Relaxed crystal structures

Al2GeO4(OH)2 (C2/c), relaxed in r2SCAN:
{"group": "C2/c", "cell": {"a": 5.325, "b": 8.403, "c": 8.953, "beta": 102.3}, "sites": [["Al", "8f", 0.0774, 0.134, 0.4139], ["Ge", "4e", 0, 0.7779, 0.25], ["O", "8f", 0.0702, 0.0921, 0.9101], ["O", "8f", 0.0957, 0.3492, 0.4593], ["O", "8f", 0.2284, 0.1551, 0.2376], ["H", "8f", 0.066, 0.4042, 0.051]]}

NaAlGe2O6 (C2/c), relaxed in r2SCAN:
{"group": "C2/c", "cell": {"a": 9.818, "b": 8.732, "c": 5.418, "beta": 107.77}, "sites": [["Na", "4e", 0, 0.3015, 0.25], ["Al", "4e", 0, 0.9111, 0.25], ["Ge", "8f", 0.2873, 0.0984, 0.2201], ["O", "8f", 0.1003, 0.078, 0.1225], ["O", "8f", 0.3596, 0.2787, 0.2892], ["O", "8f", 0.3629, 0.0035, 0.0103]]}

YGaGeO5 (Pbam), no spin, relaxed in r2SCAN:
{"group": "Pbam", "cell": {"a": 7.289, "b": 8.457, "c": 5.687}, "sites": [["Y", "4g", 0.1327, 0.1678, 0], ["Ge", "4f", 0, 0.5, 0.2521], ["Ga", "4h", 0.3912, 0.3536, 0.5], ["O", "4e", 0, 0, 0.2727], ["O", "4g", 0.1605, 0.4423, 0], ["O", "4h", 0.1509, 0.4305, 0.5], ["O", "8i", 0.3944, 0.2032, 0.2445]]}

LiAlGeO4 (Imma), relaxed in r2SCAN:
{"group": "Imma", "cell": {"a": 5.674, "b": 5.719, "c": 8.032}, "sites": [["Li", "4e", 0, 0.25, 0.3666], ["Ge", "4a", 0, 0, 0], ["Al", "4d", 0.25, 0.25, 0.75], ["O", "8h", 0, 0.9723, 0.2334], ["O", "8i", 0.2256, 0.25, 0.9899]]}

NaAlGeO4 (Pnma), relaxed in r2SCAN:
{"group": "Pnma", "cell": {"a": 9.049, "b": 2.832, "c": 10.264}, "sites": [["Na", "4c", 0.762, 0.25, 0.6508], ["Al", "4c", 0.4252, 0.25, 0.0973], ["Ge", "4c", 0.4428, 0.25, 0.6189], ["O", "4c", 0.191, 0.25, 0.1517], ["O", "4c", 0.1146, 0.25, 0.4857], ["O", "4c", 0.531, 0.25, 0.7828], ["O", "4c", 0.4214, 0.25, 0.431]]}

NaAlGeO4 (Pnma), no spin, relaxed in r2SCAN:
{"group": "Pnma", "cell": {"a": 8.791, "b": 2.833, "c": 10.498}, "sites": [["Na", "4c", 0.7549, 0.25, 0.6597], ["Ge", "4c", 0.4111, 0.25, 0.1037], ["Al", "4c", 0.4402, 0.25, 0.6031], ["O", "4c", 0.2052, 0.25, 0.1469], ["O", "4c", 0.1142, 0.25, 0.4811], ["O", "4c", 0.5263, 0.25, 0.7908], ["O", "4c", 0.4267, 0.25, 0.4234]]}

NaAlGeO4 (Pmc21), relaxed in r2SCAN:
{"group": "Pmc2_1", "cell": {"a": 2.839, "b": 10.327, "c": 8.833}, "sites": [["Na", "2a", 0, 0.4102, 0.758], ["Na", "2b", 0.5, 0.0988, 0.2401], ["Ge", "2a", 0, 0.8514, 0.4113], ["Al", "2b", 0.5, 0.6478, 0.5775], ["Ge", "2a", 0, 0.362, 0.4418], ["Al", "2b", 0.5, 0.1374, 0.5613], ["O", "2a", 0, 0.9012, 0.2015], ["O", "2b", 0.5, 0.6028, 0.7984], ["O", "2a", 0, 0.2335, 0.1059], ["O", "2b", 0.5, 0.267, 0.8775], ["O", "2a", 0, 0.5348, 0.5217], ["O", "2b", 0.5, 0.9645, 0.4686], ["O", "2a", 0, 0.1796, 0.4259], ["O", "2b", 0.5, 0.325, 0.5781]]}

AlGe2O5(OH) (Pnma), relaxed in r2SCAN:
{"group": "Pbnm", "cell": {"a": 4.402, "b": 27.145, "c": 2.864}, "sites": [["Al", "4c", 0.9634, 0.0507, 0.25], ["Ge", "4c", 0.4681, 0.1273, 0.75], ["Ge", "4c", 0.971, 0.2091, 0.25], ["O", "4c", 0.2002, 0.0169, 0.75], ["O", "4c", 0.7335, 0.0711, 0.75], ["O", "4c", 0.255, 0.0986, 0.25], ["O", "4c", 0.6763, 0.1569, 0.25], ["O", "4c", 0.1741, 0.1792, 0.75], ["O", "4c", 0.7688, 0.2394, 0.75], ["H", "4c", 0.4114, 0.0285, 0.75]]}

AlGe2O5(OH) (P-1), relaxed in r2SCAN:
{"group": "P-1", "cell": {"a": 5.27, "b": 5.298, "c": 9.547, "alpha": 95.48, "beta": 100.72, "gamma": 59.79}, "sites": [["Al", "2i", 0.3317, 0.335, 0.0001], ["Ge", "2i", 0.758, -0.0104, 0.2951], ["Ge", "2i", 0.4476, 0.6466, 0.2978], ["O", "2i", 0.6386, 0.0007, 0.1112], ["O", "2i", 0.4396, 0.5995, 0.1128], ["O", "2i", 0.0369, 0.4003, 0.1085], ["O", "2i", 0.7344, 0.7186, 0.371], ["O", "2i", 0.5242, 0.3229, 0.3718], ["O", "2i", 0.1142, 0.9488, 0.334], ["H", "2i", 0.061, 0.2687, 0.179]]}

AlGe2O5(OH) (Pmn21), relaxed in r2SCAN:
{"group": "Pmn2_1", "cell": {"a": 2.863, "b": 27.126, "c": 4.403}, "sites": [["Al", "2a", 0, 0.9636, 0.545], ["Al", "2a", 0, 0.1373, 0.9618], ["Ge", "2a", 0, 0.7859, 0.9653], ["Ge", "2a", 0, 0.2959, 0.9691], ["Ge", "2a", 0, 0.6224, 0.9677], ["Ge", "2a", 0, 0.4592, 0.9682], ["O", "2a", 0, 0.0173, 0.2853], ["O", "2a", 0, 0.0688, 0.8022], ["O", "2a", 0, 0.8959, 0.6988], ["O", "2a", 0, 0.8424, 0.2306], ["O", "2a", 0, 0.1854, 0.2523], ["O", "2a", 0, 0.2438, 0.6735], ["O", "2a", 0, 0.7342, 0.6707], ["O", "2a", 0, 0.6733, 0.2689], ["O", "2a", 0, 0.3468, 0.27], ["O", "2a", 0, 0.4087, 0.6654], ["O", "2a", 0, 0.5719, 0.6649], ["O", "2a", 0, 0.5095, 0.2719], ["H", "2a", 0, 0.0569, 0.5894], ["H", "2a", 0, 0.8842, 0.9102]]}
